Computed properties of Ta3Sc2S6 (R32)

Ta3Sc2S6 was derived from Ta3In2Se6 (R32; itself a constructed crystal) by replacing Se by S, then replacing In by Sc.

How was it computed?
Structure relaxed by PBEsol in our DFT code. Relaxed separately: the hybrid HSE06 (our DFT code) and the machine-learned potential PET-MAD-S 1.6.

Computing times, on virtual CPUs of a shared Intel Xeon server
Method | k-points | One run
PBEsol (our DFT code) | 6×6×6 | 78 s on 1 CPU
OFR2 (VASP) | 6×6×6 | not given
r2SCAN (VASP) | 6×6×6 | not given
HSE06 (our DFT code) | 6×6×6 | 2.2 min on 6 CPUs
PET-MAD-S 1.6 | n/a | 1.1 s on 1 CPU
One run is the wall time to compute the 11-atom cell from scratch, at fixed geometry with those k-points, plus any analysis of its bands, orbitals and charges, which differs between methods.

The formation energy's elemental references include the S8 molecule. HSE06 tends to make a metal's bands too wide and its moments too large, so a GGA is often nearer to measurement. The density of states is a broadened average over interpolated bands, and can be 20% or more from the value at the Fermi level itself.

Where are the atoms?
The crystal is trigonal (R32). Its primitive cell in extended XYZ format, in Å:
11
Lattice="2.8472 4.9315 0 -2.8472 4.9315 0 0 -3.2876 6.6511" pbc="T T T"
S -0.937 1.685 5.047
S 1.857 3.277 5.047
S -0.919 4.901 5.047
S -0.919 1.675 1.604
S -0.937 4.89 1.604
S 1.857 3.298 1.604
Sc 0 0 3.335
Sc 0 6.575 3.316
Ta 0 0 0
Ta 0 0 6.617
Ta 0 6.575 0.034

What does the calculation predict?
Property | Method and value
Formation energy (eV/atom) | PBEsol gives −1.391, HSE06 gives −1.395, PET-MAD-S 1.6 gives −1.523
Volume per atom (Å³) | PBEsol gives 16.98, HSE06 gives 17.29, PET-MAD-S 1.6 gives 17.69
Bulk modulus (GPa) | PET-MAD-S 1.6 gives 111
Density of states within 0.4 eV of E_F (states/eV per atom) | PBEsol gives 0.61, HSE06 gives 0.52

It has no band gap in PBEsol, and the states at the Fermi level are mainly Sc d and Ta d. It has none in HSE06 either.

What is known of its stability?
At 0 K, PET-MAD-S 1.6 finds no imaginary vibration in a supercell of 44 atoms.